Relaxed surfaces of Fe10AlB3 (Fm-3m)

Miller indices refer to the conventional cell with roughly a = 10.6 Å. A slab's termination, or an adsorbate's site, needn't be the most stable one. Unless it was free, the lattice is the bulk crystal's, which may come from another functional.

A (111) slab (4 Al, 12 B and 40 Fe atoms, net moment 97 μB), relaxed in r2SCAN with the first 28 atoms held:
56
Lattice="7.522 0 0 -3.761 6.5142 0 0 0 25.4668" pbc="T T F"
Fe 2.562 0.001 5.883
Fe 4.96 0.001 5.883
Fe -1.282 2.218 5.883
Fe 1.282 2.218 5.883
Fe -2.481 4.295 5.883
Fe 2.481 4.295 5.883
Fe 3.761 2.171 6.687
Al 0 4.343 6.68
B 2.083 1.202 7.538
B 5.439 1.202 7.538
B 3.761 4.109 7.538
Fe 0 1.456 7.884
Fe -2.5 5.786 7.884
Fe 2.5 5.786 7.884
Fe 3.761 0.076 8.172
Fe 1.946 3.219 8.172
Fe 5.576 3.219 8.172
Fe 2.035 1.175 9.596
Fe 5.487 1.175 9.596
Fe 3.761 4.165 9.596
Fe 0 2.869 9.877
Fe -1.276 5.08 9.877
Fe 1.276 5.08 9.877
B 3.761 0.205 10.282
B 2.058 3.155 10.282
B 5.464 3.155 10.282
Al 0 0 10.426
Fe 3.761 2.171 11.005
Fe 2.476 0.041 11.952
Fe 5.046 0.041 11.952
Fe 1.274 2.124 11.952
Fe 6.248 2.124 11.952
Fe 2.559 4.349 11.952
Fe 4.963 4.349 11.952
Fe 0 0 12.916
Al 3.761 2.171 13.529
B 0 1.964 13.645
B -2.06 5.532 13.645
B 2.06 5.532 13.645
Fe -1.305 3.59 14.011
Fe 1.305 3.59 14.011
Fe 0 5.849 14.011
Fe 1.721 0.994 14.333
Fe 5.801 0.994 14.333
Fe 3.761 4.527 14.333
Fe 0 1.951 15.746
Fe -2.071 5.539 15.746
Fe 2.071 5.539 15.746
Fe 3.761 0.684 16.054
Fe 2.473 2.915 16.054
Fe 5.049 2.915 16.054
Al 0 4.343 16.184
B 1.707 0.985 16.449
B 5.815 0.985 16.449
B 3.761 4.543 16.449
Fe 0 0 17.198

A (111) slab with H added as an adsorbate (4 Al, 12 B, 40 Fe and 1 H atoms, net moment 97.1 μB), relaxed in r2SCAN with the first 28 atoms held:
57
Lattice="7.522 0 0 -3.761 6.5142 0 0 0 25.4668" pbc="T T F"
Fe 0 0 5.77
B 1.707 0.985 6.517
B 5.815 0.985 6.517
B 3.761 4.543 6.517
Al 0 4.343 6.777
Fe 3.761 0.684 6.908
Fe 2.473 2.915 6.908
Fe 5.049 2.915 6.908
Fe 0 1.951 7.221
Fe -2.071 5.539 7.221
Fe 2.071 5.539 7.221
Fe 1.724 0.995 8.634
Fe 5.798 0.995 8.634
Fe 3.761 4.524 8.634
Fe -1.303 3.591 8.948
Fe 1.303 3.591 8.948
Fe 0 5.847 8.948
B 0 1.967 9.325
B -2.058 5.531 9.325
B 2.058 5.531 9.325
Al 3.761 2.171 9.47
Fe 0 0 10.049
Fe 2.485 0.039 11.005
Fe 5.037 0.039 11.005
Fe 1.276 2.132 11.005
Fe 6.246 2.132 11.005
Fe 2.553 4.343 11.005
Fe 4.969 4.343 11.005
Fe 3.758 2.17 11.945
Al 0.01 0.006 12.563
B 3.759 0.205 12.693
B 2.057 3.153 12.693
B 5.462 3.153 12.684
Fe 1.285 5.084 13.05
Fe -0.002 2.85 13.066
Fe -1.294 5.087 13.066
Fe 2.07 1.195 13.396
Fe 5.456 1.186 13.383
Fe 3.755 4.133 13.383
Fe 3.764 0.066 14.813
Fe 1.939 3.227 14.813
Fe 5.565 3.213 14.79
Fe 2.513 5.794 15.031
Fe -0.004 1.463 15.079
Fe -2.496 5.78 15.079
B 2.075 1.198 15.448
B 5.43 1.19 15.44
B 3.745 4.107 15.44
Al -0.023 4.329 16.209
Fe 3.76 2.171 16.291
Fe -1.287 2.238 17.074
Fe 1.283 2.256 17.084
Fe -2.466 4.28 17.074
Fe 2.432 4.326 17.077
Fe -1.166 6.498 17.084
Fe 1.202 6.457 17.077
H 1.999 5.497 18.247

A (111) slab with N added as an adsorbate (4 Al, 12 B, 40 Fe and 1 N atoms, net moment 95.7 μB), relaxed in r2SCAN with the first 28 atoms held:
57
Lattice="7.522 0 0 -3.761 6.5142 0 0 0 25.4668" pbc="T T F"
Fe 0 0 5.77
B 1.707 0.985 6.517
B 5.815 0.985 6.517
B 3.761 4.543 6.517
Al 0 4.343 6.777
Fe 3.761 0.684 6.908
Fe 2.473 2.915 6.908
Fe 5.049 2.915 6.908
Fe 0 1.951 7.221
Fe -2.071 5.539 7.221
Fe 2.071 5.539 7.221
Fe 1.724 0.995 8.634
Fe 5.798 0.995 8.634
Fe 3.761 4.524 8.634
Fe -1.303 3.591 8.948
Fe 1.303 3.591 8.948
Fe 0 5.847 8.948
B 0 1.967 9.325
B -2.058 5.531 9.325
B 2.058 5.531 9.325
Al 3.761 2.171 9.47
Fe 0 0 10.049
Fe 2.485 0.039 11.005
Fe 5.037 0.039 11.005
Fe 1.276 2.132 11.005
Fe 6.246 2.132 11.005
Fe 2.553 4.343 11.005
Fe 4.969 4.343 11.005
Fe 3.761 2.172 11.944
Al -3.749 6.507 12.568
B 3.764 0.211 12.692
B 5.46 3.149 12.692
B 2.058 3.154 12.691
Fe -1.282 5.083 13.04
Fe 0 2.851 13.061
Fe 1.292 5.089 13.061
Fe 2.066 1.197 13.392
Fe 5.465 1.187 13.387
Fe 3.757 4.126 13.392
Fe 3.772 0.06 14.798
Fe 1.915 3.237 14.815
Fe 5.595 3.218 14.798
Fe -2.478 5.774 15.037
Fe 0.002 1.458 15.081
Fe 2.5 5.783 15.081
B 2.09 1.187 15.446
B 5.445 1.199 15.447
B 3.778 4.11 15.446
Fe 3.76 2.172 16.265
Al -0.03 4.36 16.309
Fe 2.485 0.003 17.115
Fe 4.901 0.029 17.101
Fe 1.295 2.215 17.103
Fe 6.187 2.255 17.101
Fe 2.49 4.286 17.103
Fe 5 4.361 17.115
N -2.372 5.712 18.149

A (111) slab with N added as an adsorbate (4 Al, 12 B, 40 Fe and 1 N atoms, net moment 97.2 μB), relaxed in r2SCAN with the first 28 atoms held:
57
Lattice="7.522 0 0 -3.761 6.5142 0 0 0 25.4668" pbc="T T F"
Fe 0 0 5.77
B 1.707 0.985 6.517
B 5.815 0.985 6.517
B 3.761 4.543 6.517
Al 0 4.343 6.777
Fe 3.761 0.684 6.908
Fe 2.473 2.915 6.908
Fe 5.049 2.915 6.908
Fe 0 1.951 7.221
Fe -2.071 5.539 7.221
Fe 2.071 5.539 7.221
Fe 1.724 0.995 8.634
Fe 5.798 0.995 8.634
Fe 3.761 4.524 8.634
Fe -1.303 3.591 8.948
Fe 1.303 3.591 8.948
Fe 0 5.847 8.948
B 0 1.967 9.325
B -2.058 5.531 9.325
B 2.058 5.531 9.325
Al 3.761 2.171 9.47
Fe 0 0 10.049
Fe 2.485 0.039 11.005
Fe 5.037 0.039 11.005
Fe 1.276 2.132 11.005
Fe 6.246 2.132 11.005
Fe 2.553 4.343 11.005
Fe 4.969 4.343 11.005
Fe 3.767 2.166 11.966
Al 3.716 6.485 12.541
B 3.773 0.213 12.692
B 2.053 3.135 12.698
B 5.45 3.154 12.722
Fe -1.296 5.082 13.046
Fe 1.27 5.07 13.031
Fe -0.013 2.844 13.084
Fe 2.016 1.141 13.329
Fe 5.5 1.206 13.444
Fe 3.739 4.137 13.417
Fe 3.799 0.306 14.797
Fe 2.082 3.08 14.813
Fe 5.409 3.179 14.89
Fe -2.552 5.712 14.943
Fe 0.014 1.464 15.027
Fe 2.394 5.732 14.978
Al 0.015 4.426 15.226
B 2.046 1.087 15.44
B 5.578 1.225 15.736
B 3.713 4.19 15.7
Fe 3.694 2.12 16.418
Fe -1.297 6.011 16.927
Fe 3.504 6.369 16.918
Fe -0.74 2.751 16.985
Fe 1.95 4.12 16.984
Fe 1.011 6.364 17.089
Fe 1.448 1.707 17.284
N 0.062 4.569 17.279

A (111) slab (4 Al, 12 B and 40 Fe atoms, net moment 96.5 μB), relaxed in r2SCAN with the first 28 atoms held:
56
Lattice="7.522 0 0 -3.761 6.5142 0 0 0 25.4668" pbc="T T F"
Fe 0 0 5.77
B 1.707 0.985 6.517
B 5.815 0.985 6.517
B 3.761 4.543 6.517
Al 0 4.343 6.777
Fe 3.761 0.684 6.908
Fe 2.473 2.915 6.908
Fe 5.049 2.915 6.908
Fe 0 1.951 7.221
Fe -2.071 5.539 7.221
Fe 2.071 5.539 7.221
Fe 1.724 0.995 8.634
Fe 5.798 0.995 8.634
Fe 3.761 4.524 8.634
Fe -1.303 3.591 8.948
Fe 1.303 3.591 8.948
Fe 0 5.847 8.948
B 0 1.967 9.325
B -2.058 5.531 9.325
B 2.058 5.531 9.325
Al 3.761 2.171 9.47
Fe 0 0 10.049
Fe 2.485 0.039 11.005
Fe 5.037 0.039 11.005
Fe 1.276 2.132 11.005
Fe 6.246 2.132 11.005
Fe 2.553 4.343 11.005
Fe 4.969 4.343 11.005
Fe 3.761 2.171 11.94
Al 7.521 0.001 12.569
B 3.761 0.21 12.69
B 2.061 3.153 12.688
B 5.46 3.153 12.69
Fe -1.29 5.088 13.05
Fe -0.001 2.853 13.051
Fe 1.29 5.088 13.051
Fe 2.066 1.195 13.394
Fe 5.453 1.195 13.395
Fe 3.759 4.127 13.394
Fe 3.761 0.042 14.802
Fe 1.91 3.24 14.804
Fe 5.605 3.236 14.802
Fe -0.001 1.454 15.076
Fe -2.501 5.787 15.078
Fe 2.502 5.788 15.076
B 2.08 1.206 15.435
B 5.439 1.202 15.437
B 3.757 4.11 15.435
Fe 3.76 2.172 16.258
Al -0.005 4.346 16.382
Fe 2.552 0.006 17.092
Fe 4.957 0.005 17.088
Fe 1.281 2.218 17.089
Fe 6.235 2.218 17.088
Fe 2.481 4.296 17.089
Fe 5.031 4.301 17.092

A (111) slab with O added as an adsorbate (4 Al, 12 B, 40 Fe and 1 O atoms, net moment 96.9 μB), relaxed in r2SCAN with the first 28 atoms held:
57
Lattice="7.522 0 0 -3.761 6.5142 0 0 0 25.4668" pbc="T T F"
Fe 0 0 5.77
B 1.707 0.985 6.517
B 5.815 0.985 6.517
B 3.761 4.543 6.517
Al 0 4.343 6.777
Fe 3.761 0.684 6.908
Fe 2.473 2.915 6.908
Fe 5.049 2.915 6.908
Fe 0 1.951 7.221
Fe -2.071 5.539 7.221
Fe 2.071 5.539 7.221
Fe 1.724 0.995 8.634
Fe 5.798 0.995 8.634
Fe 3.761 4.524 8.634
Fe -1.303 3.591 8.948
Fe 1.303 3.591 8.948
Fe 0 5.847 8.948
B 0 1.967 9.325
B -2.058 5.531 9.325
B 2.058 5.531 9.325
Al 3.761 2.171 9.47
Fe 0 0 10.049
Fe 2.485 0.039 11.005
Fe 5.037 0.039 11.005
Fe 1.276 2.132 11.005
Fe 6.246 2.132 11.005
Fe 2.553 4.343 11.005
Fe 4.969 4.343 11.005
Fe 3.76 2.172 11.945
Al -3.76 6.514 12.561
B 3.762 0.208 12.694
B 2.056 3.156 12.686
B 5.462 3.152 12.694
Fe -0.001 2.853 13.064
Fe -1.288 5.086 13.055
Fe 1.289 5.089 13.064
Fe 2.061 1.193 13.386
Fe 5.46 1.191 13.383
Fe 3.759 4.133 13.385
Fe 3.765 0.079 14.805
Fe 1.938 3.224 14.797
Fe 5.576 3.214 14.805
Fe 0.01 1.453 15.067
Fe -2.478 5.773 15.059
Fe 2.507 5.779 15.067
B 2.097 1.191 15.44
B 5.456 1.193 15.436
B 3.778 4.102 15.44
Al -0.023 4.356 16.215
Fe 3.767 2.168 16.259
Fe 2.492 0.018 17.144
Fe 4.917 0.01 17.076
Fe 1.285 2.243 17.073
Fe 6.211 2.251 17.076
Fe 2.461 4.28 17.073
Fe 4.992 4.347 17.144
O -2.248 5.641 18.329

A (111) slab (4 Al, 12 B and 40 Fe atoms, net moment 87.4 μB), relaxed in RPBE with the first 39 atoms held:
56
Lattice="7.5626 0 0 -3.7813 6.5494 0 0 0 25.5332" pbc="T T F"
Fe 2.573 0.011 5.874
Fe 4.99 0.011 5.874
Fe 1.296 2.223 5.874
Fe 6.267 2.223 5.874
Fe 2.504 4.316 5.874
Fe 5.058 4.316 5.874
Al 0 4.366 6.612
Fe 3.781 2.183 6.702
B 2.093 1.208 7.541
B 5.47 1.208 7.541
B 3.781 4.133 7.541
Fe 0 1.46 7.883
Fe -2.517 5.82 7.883
Fe 2.517 5.82 7.883
Fe 3.781 0.054 8.177
Fe 1.938 3.247 8.177
Fe 5.625 3.247 8.177
Fe 2.041 1.179 9.618
Fe 5.521 1.179 9.618
Fe 3.781 4.192 9.618
Fe 0 2.895 9.914
Fe -1.274 5.102 9.914
Fe 1.274 5.102 9.914
B 3.781 0.212 10.302
B 2.074 3.169 10.302
B 5.489 3.169 10.302
Al 0 0 10.451
Fe 3.781 2.183 11.038
Fe 2.507 0.024 11.995
Fe 5.055 0.024 11.995
Fe 1.274 2.16 11.995
Fe 6.289 2.16 11.995
Fe 2.548 4.366 11.995
Fe 5.015 4.366 11.995
Fe 0 0 12.951
Al 3.781 2.183 13.539
B 0 1.972 13.688
B -2.074 5.564 13.688
B 2.074 5.564 13.688
Fe -1.296 3.618 14.041
Fe 1.296 3.618 14.041
Fe 0 5.863 14.041
Fe 1.737 1.003 14.378
Fe 5.826 1.003 14.378
Fe 3.781 4.544 14.378
Fe 0 1.977 15.807
Fe -2.07 5.561 15.807
Fe 2.07 5.561 15.807
Fe 3.781 0.707 16.084
Fe 2.503 2.921 16.084
Fe 5.06 2.921 16.084
Al 0 4.366 16.27
B 1.707 0.985 16.485
B 5.856 0.985 16.485
B 3.781 4.578 16.485
Fe 0 0 17.242

A (111) slab with N added as an adsorbate (4 Al, 12 B, 40 Fe and 1 N atoms, net moment 88 μB), relaxed in RPBE with the first 39 atoms held:
57
Lattice="7.5626 0 0 -3.7813 6.5494 0 0 0 25.5332" pbc="T T F"
Fe 2.573 0.011 5.874
Fe 4.99 0.011 5.874
Fe 1.296 2.223 5.874
Fe 6.267 2.223 5.874
Fe 2.504 4.316 5.874
Fe 5.058 4.316 5.874
Al 0 4.366 6.612
Fe 3.781 2.183 6.702
B 2.093 1.208 7.541
B 5.47 1.208 7.541
B 3.781 4.133 7.541
Fe 0 1.46 7.883
Fe -2.517 5.82 7.883
Fe 2.517 5.82 7.883
Fe 3.781 0.054 8.177
Fe 1.938 3.247 8.177
Fe 5.625 3.247 8.177
Fe 2.041 1.179 9.618
Fe 5.521 1.179 9.618
Fe 3.781 4.192 9.618
Fe 0 2.895 9.914
Fe -1.274 5.102 9.914
Fe 1.274 5.102 9.914
B 3.781 0.212 10.302
B 2.074 3.169 10.302
B 5.489 3.169 10.302
Al 0 0 10.451
Fe 3.781 2.183 11.038
Fe 2.507 0.024 11.995
Fe 5.055 0.024 11.995
Fe 1.274 2.16 11.995
Fe 6.289 2.16 11.995
Fe 2.548 4.366 11.995
Fe 5.015 4.366 11.995
Fe 0 0 12.951
Al 3.781 2.183 13.539
B 0 1.972 13.688
B -2.074 5.564 13.688
B 2.074 5.564 13.688
Fe 1.287 3.629 14.022
Fe -1.298 3.623 14.052
Fe -0.002 5.897 14.099
Fe 3.795 4.551 14.347
Fe 1.723 0.995 14.388
Fe 5.814 1.003 14.387
Fe -0.03 1.951 15.811
Fe 2.101 5.572 15.801
Fe -2.011 5.486 15.857
Fe 2.528 2.985 15.974
Fe 5.058 2.861 16.071
Fe 3.801 0.624 16.292
Al 0.088 4.301 16.254
B 3.787 4.569 16.426
B 5.89 0.938 16.519
B 1.702 1.188 16.595
Fe -3.674 6.48 17.291
N 2.132 0.095 17.396

A (100) slab (8 Al, 24 B and 80 Fe atoms, net moment 195 μB), relaxed in r2SCAN:
112
Lattice="7.522 0 0 0 15.0439 0 0 0 24.7777" pbc="T T F"
Al 3.741 7.617 7.295
Al 7.518 11.303 7.293
B 7.507 0.107 7.578
B 7.513 7.423 7.607
Fe 4.969 5.236 7.822
Fe 2.428 2.602 7.924
Fe 2.49 5.248 7.858
Fe 2.431 9.927 7.85
Fe 5.071 9.914 7.851
Fe 2.401 12.499 7.89
Fe 5.098 12.494 7.885
Fe 5.607 0.033 8.393
Fe 1.84 0.072 8.402
Fe 0.005 1.916 8.417
Fe 7.484 13.399 8.422
Fe 7.514 5.581 8.487
Fe 1.69 7.494 8.502
Fe 5.804 7.464 8.489
Fe 7.505 9.242 8.463
B 5.776 1.772 9.57
Fe 3.925 3.733 9.574
B 1.653 13.4 9.631
Fe 3.757 1.209 9.74
B 1.688 1.681 9.685
Fe 1.281 3.778 9.744
B 5.822 5.792 9.715
B 1.67 5.851 9.731
Fe 3.752 8.751 9.716
B 1.67 9.201 9.693
B 5.831 9.176 9.692
Fe 1.204 11.285 9.697
Fe 6.3 11.262 9.698
B 5.819 13.348 9.653
Fe 3.744 13.8 9.668
Fe 6.381 3.765 9.785
Fe 3.752 6.334 9.77
Fe 5.784 0.018 10.825
Fe 7.509 1.74 10.863
Fe 0.004 5.794 10.949
Fe 5.787 7.506 10.942
Fe 7.513 9.226 10.926
Fe 7.509 13.316 10.876
Fe 1.724 15.036 10.893
Fe 1.734 7.535 10.958
Fe 2.496 2.459 11.532
Fe 5.06 2.455 11.518
Fe 2.474 10.015 11.497
Fe 5.037 10.007 11.501
Fe 2.479 12.565 11.46
Fe 5.03 12.56 11.469
Fe 2.498 5.037 11.559
Fe 5.061 5.029 11.568
B 7.498 0.012 12.04
B 7.521 7.505 12.129
Al 3.769 0.013 12.336
Al 7.511 11.298 12.322
Al 7.509 3.734 12.381
Al 3.768 7.493 12.395
B 3.758 11.285 12.588
B 3.78 3.735 12.677
Fe 6.217 13.761 13.149
Fe 1.26 1.288 13.185
Fe 6.218 1.291 13.199
Fe 6.248 6.231 13.248
Fe 1.282 8.775 13.22
Fe 6.241 8.784 13.216
Fe 1.258 13.754 13.158
Fe 1.277 6.226 13.257
Fe 2.033 3.755 13.824
Fe 3.769 5.475 13.841
Fe 3.765 9.565 13.791
Fe 2.022 11.256 13.759
Fe 5.492 11.285 13.775
Fe 3.753 12.997 13.768
Fe 3.769 2.007 13.854
Fe 5.494 3.729 13.892
Fe 0.004 12.456 14.947
Fe 4.897 15.026 14.932
B 2.068 2.066 15.032
Fe 7.521 2.538 14.977
Fe 0.012 4.991 15.049
Fe 2.552 7.506 15.02
Fe 4.978 7.529 15.019
B 2.086 9.59 15.024
B 5.447 9.615 15.025
Fe 0.005 10.04 15.001
B 2.086 12.94 14.986
B 5.456 12.999 15.002
Fe 2.476 15.013 14.973
Fe 7.353 0.014 15.143
B 5.502 1.975 15.147
B 2.103 5.391 15.086
B 5.459 5.443 15.064
Fe 2.066 11.297 16.215
Fe 5.474 11.327 16.228
Fe 3.764 13.21 16.23
Fe 3.751 1.831 16.3
Fe 1.917 3.675 16.315
Fe 5.671 3.714 16.324
Fe 3.794 5.391 16.295
Fe 3.773 9.549 16.254
Fe 1.328 1.145 16.793
Fe 1.355 6.291 16.827
Fe 6.181 6.297 16.832
Fe 1.325 8.863 16.867
Fe 6.207 8.877 16.866
Fe 1.266 13.543 16.859
Fe 6.309 13.555 16.895
B 3.772 3.64 17.139
B 3.765 11.368 17.11
Al 3.76 7.488 17.424
Al 0.016 11.174 17.422

A (210) slab (10 Al, 30 B and 100 Fe atoms, net moment 243.5 μB), relaxed in r2SCAN:
140
Lattice="10.6377 0 0 -5.3188 11.8933 0 0 0 26.1195" pbc="T T F"
B 7.774 2.328 7.299
B -0.018 8.014 7.542
Fe 6.7 0.719 7.701
Fe 4.021 0.833 7.671
Fe -1.334 6.515 7.801
Fe 1.306 6.534 7.798
Fe -3.505 8.122 7.895
Fe 3.53 8.076 7.915
Fe 1.785 3.915 7.977
Fe 8.857 3.888 7.981
Fe -5.222 11.807 7.992
B 5.283 4.793 8.337
B -0.011 5.011 8.316
Al 2.887 10.654 8.31
Al -2.771 10.709 8.351
Fe 6.46 3.057 8.542
Fe 4.104 3.01 8.608
Fe 8.876 1.428 8.688
Fe 1.872 1.54 8.739
Fe 3.42 5.432 8.781
Fe 7.182 5.415 8.755
Fe 1.258 8.805 8.834
Fe 5.343 9.59 8.762
Fe -1.276 8.769 8.858
B 5.345 1.375 9.18
Fe -0.047 11.074 9.21
Fe 5.337 7 9.284
Fe 0.021 3.197 9.511
B -2.458 7.137 9.466
B 2.419 7.167 9.463
B 0.033 1.113 9.735
Fe -1.243 5.468 10.012
Fe 1.209 5.5 10.012
Fe 3.552 0.819 10.24
Fe 7.108 0.822 10.238
Fe -3.506 8.766 10.342
Fe 3.509 8.78 10.328
Fe -4.098 11.373 10.29
Fe 4.119 11.391 10.286
Fe 5.297 4.666 10.38
B -0.007 9.299 10.457
Al 7.856 3.522 10.569
Al 2.715 3.556 10.621
B 5.325 9.78 10.863
Fe 5.325 2.418 11.029
Fe -1.777 10.301 11.026
Fe 1.773 10.313 11.015
Fe 3.486 6.325 11.134
Fe 7.142 6.31 11.146
Fe -1.226 7.698 11.084
Fe 1.214 7.715 11.081
Fe 1.239 1.672 11.338
Fe 9.41 1.687 11.323
B -0.011 6.091 11.62
Fe -0.001 3.97 11.838
B 2.429 0.006 11.877
B 8.226 0.01 11.87
Fe 5.318 7.946 11.929
B 5.313 5.821 12.123
Fe -4.064 10.255 12.446
Fe 4.082 10.262 12.44
Fe 4.083 4.19 12.621
Fe 6.556 4.186 12.618
Fe 1.783 5.583 12.64
Fe 3.524 1.614 12.676
Fe 7.121 1.615 12.664
Fe -1.79 5.577 12.654
Fe 0 9.454 12.65
B -0.002 2.164 12.956
Al -2.632 8.316 13.067
Al 2.632 8.335 13.053
B 5.321 2.594 13.164
Fe 1.795 3.143 13.443
Fe 1.235 0.567 13.499
Fe 9.4 0.571 13.501
Fe 8.836 3.143 13.455
Fe 0 7.196 13.469
Fe -1.783 11.068 13.48
Fe 1.79 11.073 13.466
Fe 4.064 6.395 13.673
Fe 6.556 6.389 13.68
B 5.325 10.829 13.997
B 7.73 4.747 14.25
B 2.89 4.752 14.242
Fe 5.319 8.705 14.191
Fe 5.32 0.787 14.281
B 0.011 10.559 14.5
Fe 4.08 3.085 14.781
Fe 6.546 3.07 14.797
Fe -1.214 8.936 15.039
Fe 1.226 8.952 15.035
Fe -3.486 10.325 14.985
Fe 3.496 10.341 14.973
Fe -0.006 2.339 15.09
Fe -1.773 6.338 15.105
Fe 1.777 6.349 15.094
B 5.312 6.871 15.257
Al 2.604 1.202 15.499
Al 8.1 1.235 15.55
Fe 0.021 0.092 15.739
B 0.007 7.352 15.663
Fe 4.098 5.277 15.829
Fe 6.519 5.26 15.833
Fe -3.509 7.871 15.791
Fe 3.506 7.885 15.778
Fe 1.767 3.938 15.879
Fe 8.848 3.935 15.881
Fe -1.209 11.151 16.107
Fe 1.243 11.183 16.108
B 5.285 3.644 16.385
Fe 5.298 1.56 16.609
B -2.419 9.483 16.657
B 2.458 9.514 16.653
Fe 5.301 9.651 16.836
B -0.026 3.382 16.939
Fe 0.047 5.577 16.91
Fe -1.258 7.845 17.286
Fe 1.276 7.882 17.261
Fe -3.42 11.218 17.338
Fe 3.447 3.217 17.381
Fe 7.081 3.329 17.432
Fe 5.295 7.06 17.357
Fe 3.455 11.235 17.365
Fe 1.214 1.747 17.512
Fe 9.496 1.701 17.577
Al 2.771 5.942 17.768
Al 7.751 5.996 17.809
B 0.011 11.64 17.803
B -5.283 11.857 17.783
Fe 3.534 0.843 18.143
Fe 7.099 0.87 18.138
Fe 5.222 4.843 18.127
Fe 3.505 8.528 18.224
Fe -3.53 8.574 18.205
Fe -1.306 10.116 18.322
Fe 1.334 10.135 18.318
Fe 1.298 3.925 18.448
Fe -1.381 4.038 18.419
B 0.018 8.637 18.577
B 8.183 2.429 18.821

A (331) slab (10 Al, 30 B and 100 Fe atoms, net moment 243.4 μB), relaxed in r2SCAN:
140
Lattice="7.522 0 0 3.761 16.3937 0 0 0 26.4307" pbc="T T F"
Fe 10.261 11.947 7.319
Fe 3.763 2.342 7.385
B 1.945 1.302 7.713
B 5.587 1.305 7.708
Fe 3.773 0.039 7.8
Fe 1.573 3.325 7.866
Fe 5.945 3.326 7.871
B 7.482 9.256 7.854
Fe 9.172 8.154 8.039
Al 3.728 9.469 7.984
Fe 6.301 14.116 8.036
Fe 8.752 14.116 8.03
Fe 5.81 8.158 8.052
Fe 1.651 5.699 8.645
Fe 5.862 5.703 8.642
Fe 8.781 10.547 8.73
Fe 6.178 10.597 8.69
Fe 3.763 13.795 8.659
Fe 9.903 16.044 8.74
B 7.52 4.368 8.776
Fe 5.172 16.046 8.752
Fe 7.523 1.747 9
Al 3.758 4.366 8.956
B 5.425 12.546 9.118
B 9.537 12.526 9.129
Fe 3.749 7.094 9.304
Fe 3.758 11.411 9.397
Fe 2.594 1.738 9.615
Fe 4.929 1.727 9.611
Fe 7.484 12.558 9.591
Fe 7.508 8.385 9.734
B 1.715 7.265 9.986
B 5.784 7.26 9.99
Al 7.546 15.531 10.145
B 3.772 15.287 10.165
Fe 7.515 6.043 10.276
Fe 1.296 3.764 10.354
Fe 6.22 3.763 10.353
Fe 2.475 9.199 10.365
Fe 5.043 9.206 10.351
Fe 5.481 14.12 10.476
Fe 9.594 14.109 10.466
Fe 5.515 11.739 11.063
Fe 9.536 11.725 11.064
Fe 1.273 0.277 11.198
Fe 6.256 0.271 11.197
Fe 2.494 5.721 11.159
Fe 5.016 5.716 11.159
Fe 3.759 3.402 11.29
B 3.762 10.593 11.318
Al 7.525 10.274 11.354
B 2.078 2.215 11.598
B 5.444 2.21 11.593
Fe 3.762 0.996 11.833
Fe 7.52 13.207 11.937
Fe 7.521 2.326 12.025
Fe 6.305 7.749 11.998
Fe 8.721 7.752 12.001
Fe 3.765 14.543 12.158
B 5.459 13.333 12.421
B 9.589 13.329 12.42
Al 7.515 5.2 12.594
B 3.757 4.951 12.672
Fe 3.762 12.152 12.718
Fe 2.488 9.809 12.831
Fe 5.042 9.808 12.817
Fe 6.244 15.271 12.759
Fe 8.806 15.265 12.758
Fe 2.01 3.798 12.941
Fe 5.505 3.791 12.939
Fe 2.017 1.386 13.492
Fe 5.512 1.379 13.49
Fe 6.241 11.763 13.614
Fe 8.795 11.761 13.6
Fe 2.477 6.305 13.673
Fe 5.039 6.3 13.672
Fe 7.521 9.419 13.713
B 3.765 0.226 13.758
Al 3.768 16.37 13.837
B 5.824 8.238 14.009
B 9.216 8.241 14.011
Fe 7.518 7.028 14.273
Fe 7.523 2.851 14.406
Fe 4.978 13.821 14.433
Fe 10.084 13.819 14.429
Fe 3.763 8.363 14.494
Fe 3.76 4.181 14.598
B 2.078 2.967 14.838
B 5.444 2.962 14.833
Fe 3.763 1.775 15.141
B 7.521 10.978 15.113
Al 3.758 11.297 15.077
Fe 1.266 4.906 15.234
Fe 6.249 4.9 15.233
Fe 8.788 15.849 15.271
Fe 6.267 15.855 15.272
Fe 5.768 9.832 15.368
Fe 9.269 9.846 15.367
Fe 5.802 7.451 15.955
Fe 9.211 7.461 15.965
Fe 1.302 1.414 16.078
Fe 6.226 1.413 16.077
Fe 6.24 12.365 16.08
Fe 8.808 12.372 16.065
Fe 3.767 15.528 16.155
Al 3.737 6.04 16.286
B 7.511 6.284 16.266
B 5.499 14.311 16.44
B 9.568 14.306 16.444
Fe 3.775 13.186 16.696
Fe 2.593 3.45 16.82
Fe 4.928 3.439 16.816
Fe 3.799 9.012 16.84
Fe 7.525 10.159 17.034
Fe 7.534 14.476 17.126
B 5.858 9.024 17.313
B 9.268 9.044 17.302
Fe 7.521 3.43 17.431
Al 3.764 0.811 17.475
B 7.524 0.809 17.655
Fe 1.38 5.527 17.691
Fe 6.111 5.525 17.679
Fe 5.105 10.974 17.74
Fe 10.024 11.023 17.701
Fe 7.52 7.776 17.772
Fe 5.421 15.868 17.789
Fe 9.632 15.871 17.786
Fe 2.53 7.454 18.401
Fe 4.982 7.455 18.395
Al 7.555 12.102 18.447
Fe 5.473 13.413 18.379
Fe 9.632 13.416 18.392
Fe 1.577 1.851 18.56
Fe 5.949 1.852 18.565
Fe 3.749 5.138 18.631
B 3.801 12.314 18.576
B 1.935 3.872 18.722
B 5.577 3.875 18.718
Fe 3.759 2.835 19.046
Fe 8.544 9.624 19.112
